Relaxed structures from a DFT study of the coincidence interface of Ir(111) with TiN(001)

They can include metastable forms and reference structures, such as a clean host or a free molecule. Learned potentials proposed many of the starting structures, and made any amorphous part.

A slab (Ir63N44Ti44), relaxed in r2SCAN with the first 22 atoms held:
151
Lattice="-2.7187 9.4178 0 -10.8748 0 0 0 0 28.2194" pbc="T T F"
N 0 0 22.219
Ti -2.101 0.428 22.219
N -4.202 0.856 22.219
Ti -6.302 1.284 22.219
N -8.403 1.712 22.219
Ti -10.504 2.14 22.219
N -1.73 2.569 22.219
Ti -3.831 2.997 22.219
N -5.932 3.425 22.219
Ti -8.033 3.853 22.219
N -10.133 4.281 22.219
Ti -1.359 4.709 22.219
N -3.46 5.137 22.219
Ti -5.561 5.565 22.219
N -7.662 5.993 22.219
Ti -9.763 6.421 22.219
N -11.863 6.849 22.219
Ti -3.089 7.277 22.219
N -5.19 7.706 22.219
Ti -7.291 8.134 22.219
N -9.392 8.562 22.219
Ti -11.493 8.99 22.219
Ir -8.87 0.439 7.111
Ir -6.181 0.432 7.111
Ir -3.452 0.437 7.095
Ir -0.718 0.428 7.08
Ir -10.221 2.791 7.101
Ir -7.523 2.796 7.106
Ir -4.819 2.776 7.083
Ir -2.077 2.786 7.083
Ir -11.59 5.149 7.102
Ir -6.175 5.137 7.085
Ir -3.441 5.132 7.081
Ir -8.869 5.15 7.117
Ir -12.951 7.494 7.094
Ir -10.242 7.498 7.137
Ir -7.526 7.494 7.117
Ir -4.806 7.486 7.075
Ir -3.458 2.019 9.222
Ir -0.692 2.01 9.239
Ir -4.81 4.36 9.229
Ir -6.17 6.7 9.247
Ir -4.8 9.054 9.216
Ir -8.865 2.002 9.3
Ir -6.171 2.014 9.306
Ir -10.223 4.36 9.277
Ir -7.52 4.36 9.324
Ir -2.07 4.366 9.262
Ir -11.594 6.705 9.285
Ir -8.88 6.712 9.33
Ir -3.434 6.697 9.25
Ir -12.936 9.065 9.259
Ir -10.238 9.066 9.327
Ir -7.545 9.078 9.271
Ir -2.09 1.231 11.335
Ir -11.592 3.575 11.449
Ir -3.446 3.611 11.421
Ir -4.789 5.904 11.431
Ir -6.163 8.274 11.38
Ir -3.443 8.271 11.392
Ir -10.224 1.188 11.474
Ir -7.515 1.224 11.504
Ir -4.786 1.24 11.473
Ir -8.893 3.56 11.498
Ir -6.107 3.595 11.519
Ir -10.261 5.912 11.495
Ir -7.486 5.946 11.536
Ir -2.103 5.923 11.493
Ir -11.618 8.25 11.49
Ir -8.87 8.301 11.522
Ir -2.074 2.767 13.508
Ir -4.842 7.508 13.511
Ir -3.408 0.418 13.562
Ir -0.772 0.438 13.564
Ir -7.54 2.777 13.659
Ir -8.922 5.13 13.652
Ir -10.317 7.467 13.656
Ir -4.662 2.839 13.786
Ir -2.247 7.406 13.789
Ir -8.92 0.325 13.877
Ir -6.159 0.545 13.869
Ir -10.23 2.75 13.875
Ir -11.652 5.104 13.856
Ir -6.128 5.174 13.853
Ir -7.569 7.535 13.861
Ti -3.458 5.126 15.709
Ti -4.255 0.919 15.898
Ti -1.631 2.455 15.895
N -3.914 2.997 15.906
Ti -6.052 3.431 15.904
N -12.208 4.758 15.937
N -5.582 5.511 15.93
Ti -7.721 5.913 15.95
Ti -11.747 6.847 15.924
N -3.007 7.289 15.902
Ti -5.288 7.825 15.891
Ti -9.36 8.46 15.935
Ti -13.54 9.367 15.912
N -6.303 1.194 16.007
Ti -8.43 1.81 15.959
N -10.482 2.208 16.016
Ti -10.075 4.364 15.986
N -7.309 8.074 16.01
N -11.495 9.082 16.008
N -2.101 0.433 16.144
N -8.057 3.865 16.233
N -9.737 6.411 16.231
N -3.46 5.138 17.918
N -4.209 0.86 18.039
N -1.741 2.584 18.024
Ti -3.845 3.026 18.034
N -5.927 3.419 18.042
Ti -5.539 5.559 18.045
N -11.868 6.857 18.047
Ti -3.079 7.248 18.032
N -5.181 7.692 18.021
N -13.587 9.417 18.042
Ti -2.103 0.429 18.101
Ti -6.294 1.245 18.095
N -8.404 1.715 18.07
Ti -10.505 2.169 18.125
N -10.149 4.287 18.091
Ti -1.385 4.718 18.053
N -7.644 5.99 18.083
Ti -7.292 8.104 18.118
N -9.388 8.561 18.063
Ti -11.497 9.027 18.097
Ti -8.014 3.846 18.174
Ti -9.775 6.435 18.175
N -2.101 0.429 20.235
Ti -4.199 0.863 20.166
N -6.3 1.288 20.213
Ti -8.405 1.705 20.178
N -10.509 2.137 20.221
Ti -1.739 2.576 20.158
N -3.828 3.001 20.191
Ti -5.915 3.422 20.171
Ti -10.154 4.278 20.185
N -1.37 4.712 20.195
Ti -3.462 5.138 20.154
N -5.551 5.563 20.192
Ti -7.639 5.996 20.185
Ti -11.882 6.853 20.171
N -3.094 7.275 20.191
Ti -5.182 7.7 20.157
N -7.285 8.137 20.219
Ti -9.388 8.57 20.179
N -11.494 8.986 20.214
Ti -2.722 9.412 20.166
N -8.031 3.853 20.261
N -9.763 6.422 20.261

A slab (Ir65N44Ti44), relaxed in r2SCAN with the first 22 atoms held:
153
Lattice="-2.7187 9.4178 0 -10.8748 0 0 0 0 28.2194" pbc="T T F"
N 0 0 22.219
Ti -2.101 0.428 22.219
N -4.202 0.856 22.219
Ti -6.302 1.284 22.219
N -8.403 1.712 22.219
Ti -10.504 2.14 22.219
N -1.73 2.569 22.219
Ti -3.831 2.997 22.219
N -5.932 3.425 22.219
Ti -8.033 3.853 22.219
N -10.133 4.281 22.219
Ti -1.359 4.709 22.219
N -3.46 5.137 22.219
Ti -5.561 5.565 22.219
N -7.662 5.993 22.219
Ti -9.763 6.421 22.219
N -11.863 6.849 22.219
Ti -3.089 7.277 22.219
N -5.19 7.706 22.219
Ti -7.291 8.134 22.219
N -9.392 8.562 22.219
Ti -11.493 8.99 22.219
Ir -4.776 5.179 6.649
Ir -11.576 7.543 6.623
Ir -6.127 7.537 6.645
Ir -10.216 0.467 6.651
Ir -7.51 0.461 6.658
Ir -4.761 0.469 6.677
Ir -2.053 0.477 6.677
Ir -11.574 2.825 6.671
Ir -8.861 2.81 6.653
Ir -6.133 2.817 6.668
Ir -3.41 2.823 6.671
Ir -10.23 5.168 6.658
Ir -7.486 5.17 6.652
Ir -2.056 5.181 6.65
Ir -8.853 7.529 6.664
Ir -3.422 7.545 6.65
Ir -10.234 2.029 8.84
Ir -7.492 2.037 8.811
Ir -4.753 2.025 8.85
Ir -11.595 4.399 8.838
Ir -8.859 4.39 8.788
Ir -6.122 4.398 8.824
Ir -3.417 4.398 8.825
Ir -10.229 6.762 8.812
Ir -7.491 6.763 8.8
Ir -4.786 6.773 8.825
Ir -2.051 6.767 8.801
Ir -11.581 9.107 8.833
Ir -8.854 9.116 8.821
Ir -2.072 2.027 8.866
Ir -6.135 9.113 8.863
Ir -3.423 9.108 8.859
Ir -3.415 6.034 10.912
Ir -8.852 1.264 11.008
Ir -6.136 1.281 11.029
Ir -10.229 3.612 10.987
Ir -7.485 3.61 11
Ir -4.817 3.601 11.004
Ir -11.587 5.973 11.042
Ir -8.853 5.957 10.957
Ir -6.139 5.975 11.008
Ir -10.222 8.323 11.015
Ir -7.51 8.329 11.02
Ir -0.695 1.257 11.081
Ir -2.023 3.598 11.05
Ir -12.923 8.309 11.065
Ir -4.774 8.321 11.063
Ir -3.414 1.298 11.225
Ir -3.502 4.747 12.986
Ir -10.112 5.121 13.132
Ir -7.601 5.157 13.14
Ir -11.502 7.546 13.244
Ir -8.834 7.492 13.247
Ir -6.172 7.604 13.209
Ir -1.929 0.332 13.32
Ir -10.16 0.447 13.311
Ir -4.895 0.381 13.278
Ir -7.49 0.479 13.266
Ir -11.592 2.799 13.332
Ir -8.867 2.786 13.256
Ir -6.135 2.862 13.267
Ir -3.435 2.374 13.805
Ir -3.326 7.413 13.893
Ir -12.353 5.269 14.171
Ir -5.387 5.428 14.22
Ti -8.413 1.622 15.593
Ti -9.381 8.644 15.563
Ti -10.087 4.073 15.67
Ti -10.851 0.008 15.8
Ti -4.241 0.848 15.85
Ti -1.699 2.46 15.799
Ti -7.789 6.156 15.847
N -3.809 2.995 15.95
Ti -6.03 3.38 15.87
Ti -5.214 7.8 15.857
N -2.088 0.396 16.027
Ti -3.446 5.044 16.009
Ti -11.756 6.977 15.983
N -3.103 7.33 15.975
N -6.319 1.298 16.098
N -10.465 2.089 16.094
N -8.054 3.815 16.068
N -12.204 4.654 16.053
N -5.593 5.58 16.134
N -9.76 6.5 16.086
N -7.327 8.161 16.094
N -11.468 8.994 16.102
N -4.209 0.861 18.031
N -1.723 2.549 18.022
N -5.943 3.41 18.04
Ti -8.073 3.833 18.044
N -10.126 4.267 18.024
N -3.453 5.123 18.044
N -7.686 6.007 18.025
N -11.857 6.859 18.049
N -5.198 7.723 18.031
N -13.587 9.413 18.037
Ti -2.085 0.427 18.102
Ti -6.332 1.285 18.065
N -8.404 1.708 18.069
Ti -10.487 2.119 18.074
Ti -3.825 2.954 18.077
Ti -12.187 4.673 18.054
Ti -5.595 5.569 18.059
Ti -9.751 6.429 18.08
Ti -3.101 7.306 18.052
Ti -7.32 8.167 18.084
N -9.394 8.579 18.085
Ti -11.466 9.027 18.096
Ti -3.459 5.13 20.149
N -2.101 0.427 20.218
Ti -4.2 0.865 20.166
N -6.305 1.284 20.231
Ti -8.404 1.713 20.189
N -10.503 2.137 20.228
Ti -1.729 2.559 20.166
N -3.831 2.995 20.203
Ti -5.937 3.423 20.167
N -8.036 3.851 20.22
Ti -10.128 4.275 20.178
N -12.23 4.701 20.2
N -5.565 5.568 20.206
Ti -7.673 5.995 20.168
N -9.763 6.421 20.225
Ti -11.86 6.851 20.159
N -3.09 7.277 20.193
Ti -5.189 7.712 20.169
N -7.294 8.14 20.23
Ti -9.393 8.564 20.188
N -11.492 8.993 20.232
Ti -2.721 9.414 20.173

A slab (Ir59N44Ti44), relaxed in r2SCAN with the first 22 atoms held:
147
Lattice="-2.7187 9.4178 0 -10.8748 0 0 0 0 28.2194" pbc="T T F"
N 0 0 22.219
Ti -2.101 0.428 22.219
N -4.202 0.856 22.219
Ti -6.302 1.284 22.219
N -8.403 1.712 22.219
Ti -10.504 2.14 22.219
N -1.73 2.569 22.219
Ti -3.831 2.997 22.219
N -5.932 3.425 22.219
Ti -8.033 3.853 22.219
N -10.133 4.281 22.219
Ti -1.359 4.709 22.219
N -3.46 5.137 22.219
Ti -5.561 5.565 22.219
N -7.662 5.993 22.219
Ti -9.763 6.421 22.219
N -11.863 6.849 22.219
Ti -3.089 7.277 22.219
N -5.19 7.706 22.219
Ti -7.291 8.134 22.219
N -9.392 8.562 22.219
Ti -11.493 8.99 22.219
Ir -6.991 0.034 7.44
Ir -4.274 0.034 7.416
Ir -1.518 0.035 7.448
Ir -5.632 2.392 7.393
Ir -6.995 4.745 7.395
Ir -4.254 4.742 7.445
Ir -8.355 7.102 7.417
Ir -5.623 7.103 7.437
Ir -9.708 0.043 7.51
Ir -11.056 2.4 7.498
Ir -8.344 2.391 7.47
Ir -2.881 2.387 7.452
Ir -9.714 4.745 7.499
Ir -1.529 4.752 7.487
Ir -11.074 7.103 7.507
Ir -2.886 7.098 7.467
Ir -6.97 1.612 9.599
Ir -4.271 1.624 9.569
Ir -1.542 1.615 9.643
Ir -8.332 3.968 9.629
Ir -5.638 3.967 9.571
Ir -2.897 3.975 9.647
Ir -6.996 6.296 9.581
Ir -4.259 6.328 9.622
Ir -8.346 8.657 9.595
Ir -5.622 8.682 9.584
Ir -9.689 1.613 9.689
Ir -11.052 3.968 9.69
Ir -12.419 6.321 9.681
Ir -9.691 6.328 9.655
Ir -11.053 8.681 9.666
Ir -2.906 8.67 9.664
Ir -5.585 0.8 11.744
Ir -4.27 3.182 11.715
Ir -5.619 5.533 11.705
Ir -6.975 7.877 11.697
Ir -2.93 0.839 11.759
Ir -6.941 3.168 11.83
Ir -11.1 0.842 11.867
Ir -8.297 0.85 11.857
Ir -9.671 3.183 11.87
Ir -1.523 3.2 11.894
Ir -11.053 5.542 11.884
Ir -8.319 5.527 11.859
Ir -2.882 5.569 11.875
Ir -12.441 7.908 11.876
Ir -9.698 7.904 11.877
Ir -4.274 7.926 11.854
Ir -1.943 0.156 14.032
Ir -6.471 1.578 14.025
Ir -8.034 4.023 14.045
Ir -9.599 6.437 14.049
Ir -11.264 8.905 14.044
Ir -10.779 2.208 14.051
Ir -3.883 3.065 14.125
Ir -1.531 4.685 14.057
Ir -3.082 7.117 14.051
Ir -7.166 8.077 14.126
Ir -5.532 5.582 14.154
Ti -4.197 0.858 15.839
Ti -8.431 1.719 15.87
Ti -1.774 2.574 15.902
Ti -5.925 3.46 15.911
Ti -10.141 4.291 15.893
Ti -3.486 5.124 15.932
Ti -7.626 6.018 15.923
Ti -11.843 6.838 15.901
Ti -5.188 7.685 15.917
Ti -9.339 8.564 15.88
Ti -13.556 9.411 15.883
N -2.104 0.42 16.043
N -6.293 1.3 16.032
N -10.508 2.137 16.042
N -11.475 8.992 16.036
N -8.041 3.875 16.061
N -1.366 4.711 16.065
N -9.744 6.423 16.058
N -3.073 7.264 16.067
N -3.838 2.993 16.159
N -5.556 5.572 16.196
N -7.279 8.151 16.163
N -10.867 0.003 18.02
N -4.2 0.859 18.032
N -8.403 1.713 18.015
N -1.727 2.568 18.037
N -10.133 4.282 18.026
N -11.854 6.852 18.028
N -9.389 8.568 18.03
Ti -2.094 0.427 18.085
Ti -6.305 1.291 18.076
Ti -10.508 2.136 18.079
Ti -3.839 2.982 18.122
N -5.94 3.422 18.054
Ti -8.04 3.851 18.097
Ti -12.23 4.704 18.102
N -3.451 5.141 18.064
Ti -5.56 5.568 18.147
N -7.665 5.995 18.06
Ti -9.757 6.43 18.094
Ti -3.074 7.285 18.104
N -5.177 7.715 18.059
Ti -7.285 8.153 18.121
Ti -11.478 8.998 18.075
Ti -10.868 0.001 20.168
N -2.098 0.431 20.208
Ti -4.202 0.857 20.181
N -6.303 1.283 20.205
Ti -8.406 1.713 20.169
N -10.502 2.14 20.204
Ti -1.723 2.565 20.176
N -3.829 2.996 20.225
Ti -5.937 3.414 20.183
N -8.035 3.851 20.209
Ti -10.134 4.281 20.169
N -12.231 4.709 20.211
Ti -3.451 5.141 20.183
N -5.56 5.566 20.236
Ti -7.668 5.992 20.183
N -9.762 6.424 20.209
Ti -11.859 6.853 20.169
N -3.085 7.281 20.212
Ti -5.183 7.717 20.184
N -7.291 8.136 20.226
Ti -9.395 8.569 20.176
N -11.491 8.992 20.202

A slab (Ir60N44Ti44), relaxed in r2SCAN with the first 22 atoms held:
148
Lattice="-2.7187 9.4178 0 -10.8748 0 0 0 0 28.2194" pbc="T T F"
N 0 0 22.219
Ti -2.101 0.428 22.219
N -4.202 0.856 22.219
Ti -6.302 1.284 22.219
N -8.403 1.712 22.219
Ti -10.504 2.14 22.219
N -1.73 2.569 22.219
Ti -3.831 2.997 22.219
N -5.932 3.425 22.219
Ti -8.033 3.853 22.219
N -10.133 4.281 22.219
Ti -1.359 4.709 22.219
N -3.46 5.137 22.219
Ti -5.561 5.565 22.219
N -7.662 5.993 22.219
Ti -9.763 6.421 22.219
N -11.863 6.849 22.219
Ti -3.089 7.277 22.219
N -5.19 7.706 22.219
Ti -7.291 8.134 22.219
N -9.392 8.562 22.219
Ti -11.493 8.99 22.219
Ir -9.064 1.148 7.424
Ir -6.353 1.136 7.44
Ir -0.954 1.143 7.361
Ir -10.445 3.507 7.411
Ir -7.711 3.499 7.433
Ir -2.295 3.495 7.384
Ir -3.666 5.843 7.404
Ir -11.805 5.855 7.382
Ir -13.173 8.192 7.356
Ir -10.427 8.2 7.444
Ir -5.023 8.206 7.441
Ir -3.66 1.15 7.451
Ir -5.016 3.506 7.471
Ir -9.072 5.843 7.458
Ir -6.37 5.856 7.478
Ir -7.726 8.198 7.481
Ir -10.476 0.343 9.496
Ir -0.954 2.695 9.53
Ir -11.839 7.41 9.544
Ir -7.706 0.381 9.606
Ir -5.007 0.359 9.648
Ir -2.296 0.357 9.597
Ir -9.072 2.741 9.581
Ir -6.365 2.719 9.632
Ir -3.645 2.71 9.616
Ir -10.462 5.08 9.593
Ir -7.733 5.075 9.648
Ir -5.003 5.068 9.638
Ir -2.287 5.055 9.557
Ir -3.648 7.41 9.573
Ir -9.089 7.434 9.652
Ir -6.365 7.415 9.665
Ir -10.44 1.954 11.606
Ir -11.792 8.98 11.623
Ir -11.784 4.223 11.746
Ir -2.317 1.919 11.832
Ir -7.715 1.986 11.84
Ir -5.016 1.956 11.84
Ir -9.118 4.323 11.845
Ir -3.621 4.272 11.805
Ir -4.974 6.612 11.822
Ir -2.26 6.563 11.777
Ir -10.483 6.681 11.767
Ir -3.682 8.942 11.751
Ir -6.372 8.99 11.827
Ir -6.384 4.311 11.854
Ir -7.759 6.653 11.889
Ir -9.099 9.029 11.917
Ir -10.364 0.416 13.645
Ir -2.212 0.278 14.032
Ir -10.663 2.918 13.989
Ir -3.85 2.974 14.048
Ir -3.39 7.362 14.038
Ir -10.915 8.599 14.021
Ir -6.283 1.189 14.058
Ir -7.905 3.703 14.057
Ir -1.609 5.006 14.058
Ir -5.676 5.518 14.08
Ir -9.525 6.139 14.07
Ir -7.422 8.098 14.07
Ti -8.441 1.673 15.811
Ti -1.757 2.593 15.837
Ti -4.191 0.856 15.934
Ti -5.919 3.391 15.938
Ti -3.517 5.156 15.897
Ti -7.61 5.974 15.942
Ti -11.856 6.867 15.873
Ti -5.257 7.682 15.95
N -10.538 2.224 15.992
Ti -10.071 4.343 15.981
Ti -9.307 8.544 15.993
N -11.455 8.943 16.017
Ti -2.802 9.374 15.983
N -2.121 0.451 16.054
N -6.308 1.271 16.073
N -3.836 3 16.063
N -8.022 3.822 16.077
N -1.397 4.756 16.062
N -5.565 5.545 16.102
N -9.739 6.404 16.085
N -3.104 7.288 16.054
N -7.283 8.114 16.093
N -4.201 0.858 18.046
N -8.418 1.7 18
N -1.734 2.578 18.015
N -5.932 3.412 18.048
N -3.468 5.14 18.041
N -11.866 6.856 18.029
N -10.873 0.012 18.058
Ti -2.108 0.454 18.11
Ti -6.314 1.285 18.112
Ti -10.517 2.164 18.068
Ti -3.823 3.002 18.106
Ti -8.027 3.816 18.116
N -10.136 4.284 18.061
Ti -1.378 4.718 18.076
Ti -5.563 5.546 18.138
N -7.656 5.983 18.06
Ti -9.768 6.415 18.127
Ti -3.091 7.265 18.108
N -5.195 7.704 18.053
Ti -7.281 8.126 18.148
N -9.388 8.555 18.07
Ti -11.486 8.989 18.084
Ti -10.873 0.006 20.165
N -2.101 0.431 20.214
Ti -4.199 0.858 20.173
N -6.306 1.284 20.216
Ti -8.415 1.706 20.174
N -10.506 2.14 20.201
Ti -1.725 2.57 20.177
N -3.829 2.996 20.214
Ti -5.934 3.419 20.176
N -8.034 3.847 20.218
Ti -10.136 4.277 20.174
N -1.36 4.711 20.206
Ti -3.458 5.137 20.179
N -5.561 5.562 20.224
Ti -7.663 5.988 20.18
N -9.763 6.42 20.22
Ti -11.866 6.852 20.177
N -3.089 7.277 20.213
Ti -5.186 7.708 20.176
N -7.29 8.133 20.227
Ti -9.394 8.564 20.176
N -11.496 8.99 20.207

A slab (Ir64N44Ti44), relaxed in r2SCAN with the first 22 atoms held:
152
Lattice="-2.7187 9.4178 0 -10.8748 0 0 0 0 28.2194" pbc="T T F"
N 0 0 22.219
Ti -2.101 0.428 22.219
N -4.202 0.856 22.219
Ti -6.302 1.284 22.219
N -8.403 1.712 22.219
Ti -10.504 2.14 22.219
N -1.73 2.569 22.219
Ti -3.831 2.997 22.219
N -5.932 3.425 22.219
Ti -8.033 3.853 22.219
N -10.133 4.281 22.219
Ti -1.359 4.709 22.219
N -3.46 5.137 22.219
Ti -5.561 5.565 22.219
N -7.662 5.993 22.219
Ti -9.763 6.421 22.219
N -11.863 6.849 22.219
Ti -3.089 7.277 22.219
N -5.19 7.706 22.219
Ti -7.291 8.134 22.219
N -9.392 8.562 22.219
Ti -11.493 8.99 22.219
Ir -7.098 0.984 6.943
Ir -4.355 0.984 6.936
Ir -5.716 3.336 6.94
Ir -7.083 5.689 6.938
Ir -8.45 8.047 6.933
Ir -5.717 8.053 6.941
Ir -9.8 1.001 6.977
Ir -1.629 0.994 6.965
Ir -8.457 3.342 6.955
Ir -2.99 3.345 6.961
Ir -11.147 3.35 6.981
Ir -12.503 5.705 6.98
Ir -9.815 5.701 6.965
Ir -4.356 5.699 6.951
Ir -11.166 8.066 6.965
Ir -2.984 8.061 6.973
Ir -5.738 0.209 9.068
Ir -2.975 0.211 9.11
Ir -7.103 2.558 9.088
Ir -4.347 2.558 9.106
Ir -1.619 2.56 9.145
Ir -8.46 4.91 9.117
Ir -5.723 4.911 9.091
Ir -2.979 4.915 9.118
Ir -9.813 7.275 9.132
Ir -7.093 7.267 9.073
Ir -4.337 7.278 9.11
Ir -8.453 0.22 9.183
Ir -0.267 0.214 9.16
Ir -9.8 2.564 9.213
Ir -11.153 4.903 9.195
Ir -12.506 7.271 9.165
Ir -5.725 1.778 11.242
Ir -5.727 6.497 11.232
Ir -7.087 8.848 11.225
Ir -3 1.773 11.317
Ir -7.077 4.123 11.262
Ir -4.363 4.134 11.264
Ir -11.146 6.495 11.348
Ir -8.428 6.482 11.28
Ir -3.006 6.461 11.313
Ir -4.351 8.823 11.341
Ir -9.772 8.856 11.329
Ir -11.182 1.756 11.398
Ir -8.407 1.792 11.418
Ir -1.663 4.096 11.369
Ir -9.777 4.156 11.432
Ir -12.532 8.836 11.372
Ir -4.387 0.976 13.413
Ir -5.73 3.343 13.415
Ir -7.081 5.699 13.438
Ir -5.758 8.033 13.44
Ir -4.396 5.697 13.475
Ir -1.699 5.699 13.532
Ir -11.163 8.035 13.541
Ir -8.425 8.05 13.49
Ir -9.814 0.964 13.556
Ir -11.216 3.338 13.557
Ir -7.043 0.991 13.753
Ir -1.649 0.963 13.809
Ir -3.062 3.337 13.757
Ir -8.464 3.359 13.807
Ir -9.83 5.722 13.759
Ir -3.007 8.009 13.752
Ti -4.126 0.713 15.838
Ti -6.009 3.564 15.833
Ti -3.354 5.134 15.82
Ti -7.733 6.113 15.826
Ti -11.858 6.851 15.814
Ti -5.117 7.591 15.835
Ti -9.495 8.577 15.814
Ti -10.852 0.082 15.906
N -6.369 1.225 15.928
Ti -8.488 1.65 15.885
Ti -1.647 2.643 15.901
N -3.757 3.07 15.928
Ti -10.154 4.21 15.89
N -2.07 0.48 15.962
N -8.055 3.816 15.964
N -9.777 6.378 15.987
N -3.07 7.334 15.986
N -5.564 5.577 16.109
N -7.283 8.132 16.109
N -10.5 2.147 16.213
N -12.2 4.717 16.181
N -11.519 8.992 16.175
N -4.204 0.868 18
Ti -6.303 1.279 18.015
Ti -3.829 3.012 18.016
N -5.926 3.42 18.001
N -3.454 5.149 18.034
N -7.672 5.993 18.033
N -11.862 6.853 18.05
N -5.177 7.712 18.032
N -9.396 8.558 18.032
N -0.01 0.003 18.064
Ti -2.099 0.444 18.082
N -8.392 1.713 18.056
Ti -10.5 2.146 18.146
N -1.738 2.575 18.059
Ti -8.032 3.846 18.079
N -10.12 4.286 18.063
Ti -12.236 4.733 18.115
Ti -5.553 5.572 18.077
Ti -9.769 6.407 18.087
Ti -3.079 7.297 18.088
Ti -7.299 8.129 18.079
Ti -11.484 8.973 18.113
N -2.106 0.428 20.204
Ti -4.203 0.866 20.152
N -6.297 1.285 20.191
Ti -8.385 1.715 20.177
Ti -1.747 2.568 20.176
N -3.836 3 20.191
Ti -5.929 3.421 20.154
N -8.026 3.855 20.204
Ti -10.118 4.291 20.179
N -1.359 4.711 20.243
Ti -3.467 5.139 20.172
N -5.562 5.567 20.227
Ti -7.662 5.993 20.166
N -9.76 6.427 20.211
Ti -11.862 6.852 20.182
N -3.09 7.275 20.212
Ti -5.189 7.709 20.165
N -7.289 8.136 20.227
Ti -9.385 8.562 20.171
N -11.491 8.991 20.241
Ti -2.731 9.411 20.177
N -10.503 2.142 20.253

A slab (Ir58N44Ti44), relaxed in r2SCAN with the first 22 atoms held:
146
Lattice="-2.7187 9.4178 0 -10.8748 0 0 0 0 28.2194" pbc="T T F"
N 0 0 22.219
Ti -2.101 0.428 22.219
N -4.202 0.856 22.219
Ti -6.302 1.284 22.219
N -8.403 1.712 22.219
Ti -10.504 2.14 22.219
N -1.73 2.569 22.219
Ti -3.831 2.997 22.219
N -5.932 3.425 22.219
Ti -8.033 3.853 22.219
N -10.133 4.281 22.219
Ti -1.359 4.709 22.219
N -3.46 5.137 22.219
Ti -5.561 5.565 22.219
N -7.662 5.993 22.219
Ti -9.763 6.421 22.219
N -11.863 6.849 22.219
Ti -3.089 7.277 22.219
N -5.19 7.706 22.219
Ti -7.291 8.134 22.219
N -9.392 8.562 22.219
Ti -11.493 8.99 22.219
Ir -7.576 0.422 7.473
Ir -4.841 0.413 7.506
Ir -2.107 0.419 7.537
Ir -8.92 2.761 7.518
Ir -6.206 2.777 7.502
Ir -3.473 2.757 7.536
Ir -10.279 5.12 7.524
Ir -7.574 5.129 7.485
Ir -4.821 5.118 7.507
Ir -11.649 7.482 7.544
Ir -8.932 7.501 7.481
Ir -6.185 7.474 7.514
Ir -3.475 7.487 7.545
Ir -10.29 0.414 7.574
Ir -11.645 2.78 7.577
Ir -2.124 5.133 7.569
Ir -6.202 4.352 9.639
Ir -7.577 6.707 9.645
Ir -10.274 2 9.743
Ir -7.573 1.958 9.664
Ir -4.844 1.993 9.679
Ir -2.125 1.989 9.734
Ir -11.629 4.348 9.737
Ir -8.922 4.338 9.668
Ir -3.485 4.337 9.713
Ir -10.269 6.7 9.682
Ir -4.844 6.703 9.689
Ir -2.115 6.697 9.741
Ir -8.939 9.046 9.651
Ir -11.629 9.052 9.716
Ir -6.2 9.067 9.697
Ir -3.484 9.057 9.735
Ir -6.193 1.205 11.819
Ir -7.519 3.509 11.771
Ir -6.217 5.93 11.802
Ir -7.566 8.284 11.773
Ir -8.886 1.186 11.943
Ir -3.493 1.249 11.935
Ir -0.783 1.207 11.932
Ir -4.872 3.579 11.911
Ir -2.15 3.579 11.913
Ir -11.609 5.94 11.902
Ir -8.855 5.878 11.863
Ir -3.524 5.923 11.912
Ir -13.003 8.26 11.918
Ir -10.242 8.27 11.92
Ir -4.83 8.289 11.937
Ir -10.261 3.597 11.979
Ir -2.213 0.373 14.092
Ir -10.308 2.083 14.089
Ir -3.666 2.86 14.1
Ir -8.275 4.212 14.052
Ir -12.047 4.653 14.094
Ir -5.311 5.21 14.062
Ir -9.876 6.68 14.084
Ir -3.327 7.317 14.083
Ir -11.542 9.049 14.1
Ir -7.26 8.12 14.18
Ti -4.253 0.854 15.887
Ti -8.345 1.695 15.902
Ti -5.921 3.361 15.879
Ti -10.149 4.263 15.93
Ti -3.408 5.135 15.923
Ti -7.646 6.035 15.881
Ti -11.889 6.853 15.926
Ti -5.214 7.711 15.934
Ti -9.379 8.644 15.888
Ti -2.725 9.415 15.941
N -6.299 1.301 16.013
Ti -1.694 2.543 15.959
N -8.016 3.863 16.029
N -5.567 5.572 16.042
N -2.098 0.421 16.093
N -10.496 2.139 16.078
N -3.816 2.971 16.084
N -12.225 4.71 16.083
N -9.766 6.455 16.076
N -3.092 7.27 16.073
N -11.487 8.998 16.083
N -7.297 8.141 16.185
N -10.872 0 18.047
N -4.205 0.865 18.044
N -8.393 1.714 18.028
N -5.927 3.425 18.018
N -10.125 4.281 18.045
N -3.458 5.135 18.04
N -7.659 5.989 18.035
N -11.861 6.853 18.041
N -9.398 8.576 18.042
Ti -2.112 0.423 18.112
Ti -6.298 1.293 18.124
Ti -10.484 2.138 18.104
N -1.723 2.565 18.051
Ti -3.828 2.996 18.091
Ti -8.025 3.868 18.066
Ti -12.223 4.714 18.116
Ti -5.56 5.549 18.071
Ti -9.755 6.435 18.078
Ti -3.094 7.273 18.112
N -5.187 7.702 18.055
Ti -7.299 8.131 18.124
Ti -11.486 8.992 18.099
Ti -10.872 -0.001 20.174
N -2.1 0.429 20.218
Ti -4.205 0.86 20.18
N -6.302 1.287 20.227
Ti -8.396 1.72 20.169
N -10.5 2.14 20.214
Ti -1.727 2.569 20.172
N -3.832 2.998 20.211
Ti -5.936 3.422 20.17
N -8.03 3.853 20.2
Ti -10.127 4.278 20.175
N -12.232 4.708 20.216
Ti -3.46 5.139 20.174
N -5.56 5.564 20.208
Ti -7.659 5.987 20.18
N -9.761 6.422 20.21
Ti -11.864 6.847 20.174
N -3.088 7.278 20.215
Ti -5.188 7.705 20.179
N -7.291 8.134 20.226
Ti -9.393 8.569 20.179
N -11.491 8.991 20.213
